Relaxed structures: F-43m CdTe(110) on I222 Ag2BaSnS4(001)

3 cells of CdTe(110) on 2 of Ag2BaSnS4(001), with [001] along [100]; the film is strained by +4.9% and +3.3% in the plane and −3.4% along its normal. The learned potential PET-MAD placed the film on the substrate, for up to three pairs of terminations. DFT then relaxed up to 6 Å on each side of the interface, with the rest of the substrate held and the rest of the film rigid, and the same atoms of each slab alone.

The interface (24 Ag, 12 Ba, 30 Cd, 48 S, 12 Sn and 30 Te atoms), relaxed in r2SCAN+rVV10:
156
Lattice="6.8451 0 0 0 14.3004 0 0 0 60.48" pbc="T T F"
S 4.918 1.414 7.497
S 1.908 5.763 7.496
S 4.918 8.564 7.497
S 1.908 12.914 7.496
Ag 6.836 0.015 7.566
Ag 6.836 7.165 7.566
Sn 3.416 0.009 8.743
Sn 3.416 7.159 8.743
Ba 0.001 3.582 9.006
Ba 0.001 10.732 9.006
S 2.076 1.412 10.212
S 4.763 5.752 10.2
S 2.076 8.562 10.212
S 4.763 12.902 10.2
Ag 6.844 0.006 10.522
Ag 6.844 7.156 10.522
Ag 3.42 3.58 11.333
Ag 3.42 10.731 11.333
S 5.463 2.164 11.558
S 1.377 4.994 11.561
S 5.463 9.314 11.558
S 1.377 12.144 11.561
Ba 3.423 0 12.917
Sn 0 3.575 12.917
Ba 3.423 7.15 12.917
Sn 0 10.725 12.917
S 1.39 2.184 14.295
S 5.455 4.966 14.295
S 1.39 9.334 14.295
S 5.455 12.116 14.295
Ag 3.423 3.575 14.44
Ag 3.423 10.725 14.44
Ag 0 0 15.438
Ag 0 7.15 15.438
S 4.813 1.391 15.582
S 2.032 5.759 15.582
S 4.813 8.541 15.582
S 2.032 12.909 15.582
Sn 3.423 0 16.961
Ba 0 3.575 16.961
Sn 3.423 7.15 16.961
Ba 0 10.725 16.961
S 2.032 1.391 18.34
S 4.813 5.759 18.34
S 2.032 8.541 18.34
S 4.813 12.909 18.34
Ag 0 0 18.485
Ag 0 7.15 18.485
Ag 3.423 3.575 19.482
Ag 3.423 10.725 19.482
S 5.455 2.184 19.627
S 1.39 4.966 19.627
S 5.455 9.334 19.627
S 1.39 12.116 19.627
Ba 3.423 0 21.006
Sn 0 3.575 21.006
Ba 3.423 7.15 21.006
Sn 0 10.725 21.006
S 1.39 2.184 22.385
S 5.455 4.966 22.385
S 1.39 9.334 22.385
S 5.455 12.116 22.385
Ag 3.423 3.575 22.529
Ag 3.423 10.725 22.529
Ag 0 0 23.527
Ag 0 7.15 23.527
S 4.813 1.391 23.672
S 2.032 5.759 23.672
S 4.813 8.541 23.672
S 2.032 12.909 23.672
Sn 3.423 0 25.05
Ba 0 3.575 25.05
Sn 3.423 7.15 25.05
Ba 0 10.725 25.05
S 4.817 5.74 26.399
S 2.042 8.556 26.412
S 4.793 12.897 26.438
S 2.025 1.361 26.451
Ag 6.835 7.178 26.57
Ag 0.003 14.253 26.612
Ag 3.398 3.543 27.468
Ag 3.383 10.719 27.534
S 5.466 2.189 27.716
S 1.4 5.004 27.66
S 5.425 9.314 27.693
S 1.369 12.106 27.884
Ba 3.467 7.072 29.032
Ba 3.487 0.014 29.1
Sn 6.795 3.689 29.072
Sn 6.748 10.678 29.186
S 1.302 9.031 30.309
S 1.388 2.283 30.393
Ag 3.422 3.654 30.45
S 5.434 4.995 30.498
Ag 3.309 10.605 30.453
S 5.328 12.06 30.48
Te 2.715 5.856 32.67
Te 3.296 0.937 32.817
Cd 1.493 3.22 32.92
Cd 1.274 8.307 32.934
Te 2.946 10.562 33.238
Cd 1.811 13.042 33.575
Cd 4.534 5.756 34.859
Te 6.402 3.456 34.98
Te 6.308 8.058 35.065
Te 6.36 12.962 35.123
Cd 4.844 1.093 35.154
Cd 4.913 10.496 35.208
Te 2.959 0.989 37.292
Cd 1.323 3.373 37.294
Te 2.959 5.756 37.292
Cd 1.323 8.14 37.294
Te 2.959 10.523 37.292
Cd 1.323 12.907 37.294
Cd 4.745 0.99 39.522
Te 6.381 3.373 39.521
Cd 4.745 5.756 39.522
Te 6.381 8.139 39.521
Cd 4.745 10.523 39.522
Te 6.381 12.906 39.521
Te 2.959 0.989 41.75
Te 2.959 5.756 41.75
Te 2.959 10.523 41.75
Cd 1.323 3.373 41.751
Cd 1.323 8.14 41.751
Cd 1.323 12.907 41.751
Cd 4.745 0.99 43.98
Te 6.381 3.373 43.978
Cd 4.745 5.756 43.98
Te 6.381 8.139 43.978
Cd 4.745 10.523 43.98
Te 6.381 12.906 43.978
Te 2.959 0.989 46.207
Cd 1.323 3.373 46.208
Te 2.959 5.756 46.207
Cd 1.323 8.14 46.208
Te 2.959 10.523 46.207
Cd 1.323 12.907 46.208
Cd 4.745 0.99 48.437
Te 6.381 3.373 48.435
Cd 4.745 5.756 48.437
Te 6.381 8.139 48.435
Cd 4.745 10.523 48.437
Te 6.381 12.906 48.435
Te 2.921 1.002 50.634
Te 2.921 5.768 50.634
Te 2.921 10.535 50.634
Cd 1.305 3.387 50.719
Cd 1.305 8.154 50.719
Cd 1.305 12.921 50.719
Cd 5.222 1.01 52.231
Cd 5.222 5.777 52.231
Cd 5.222 10.543 52.231
Te 6.485 3.393 52.989
Te 6.485 8.159 52.989
Te 6.485 12.926 52.989

The strained slab of F-43m CdTe(110) alone (30 Cd and 30 Te atoms), relaxed in r2SCAN+rVV10:
60
Lattice="6.8451 0 0 0 14.3004 0 0 0 33.6" pbc="T T F"
Te 3.066 0.981 6.669
Te 3.066 5.75 6.668
Te 3.066 10.517 6.669
Cd 1.81 3.368 7.431
Cd 1.809 8.134 7.433
Cd 1.808 12.901 7.431
Cd 4.724 0.98 8.945
Cd 4.724 5.746 8.945
Cd 4.725 10.513 8.947
Te 6.348 3.362 9.026
Te 6.347 8.127 9.027
Te 6.347 12.895 9.026
Te 2.961 0.964 11.235
Cd 1.325 3.348 11.236
Te 2.961 5.731 11.235
Cd 1.325 8.115 11.236
Te 2.961 10.498 11.235
Cd 1.325 12.882 11.236
Cd 4.747 0.965 13.465
Te 6.383 3.348 13.464
Cd 4.747 5.731 13.465
Te 6.383 8.114 13.464
Cd 4.747 10.498 13.465
Te 6.383 12.881 13.464
Te 2.961 0.964 15.692
Cd 1.325 3.348 15.694
Te 2.961 5.731 15.692
Cd 1.325 8.115 15.694
Te 2.961 10.498 15.692
Cd 1.325 12.882 15.694
Cd 4.747 0.965 17.922
Te 6.383 3.348 17.921
Cd 4.747 5.731 17.922
Te 6.383 8.114 17.921
Cd 4.747 10.498 17.922
Te 6.383 12.881 17.921
Te 2.961 0.964 20.149
Te 2.961 5.731 20.149
Te 2.961 10.498 20.149
Cd 1.325 3.348 20.151
Cd 1.325 8.115 20.151
Cd 1.325 12.882 20.151
Cd 4.747 0.965 22.379
Te 6.383 3.348 22.378
Cd 4.747 5.731 22.379
Te 6.383 8.114 22.378
Cd 4.747 10.498 22.379
Te 6.383 12.881 22.378
Te 2.923 0.976 24.577
Te 2.923 5.743 24.577
Te 2.923 10.51 24.577
Cd 1.307 3.362 24.662
Cd 1.307 8.129 24.662
Cd 1.307 12.895 24.662
Cd 5.224 0.985 26.174
Cd 5.224 5.752 26.174
Cd 5.224 10.518 26.174
Te 6.487 3.368 26.932
Te 6.487 8.134 26.932
Te 6.487 12.901 26.932
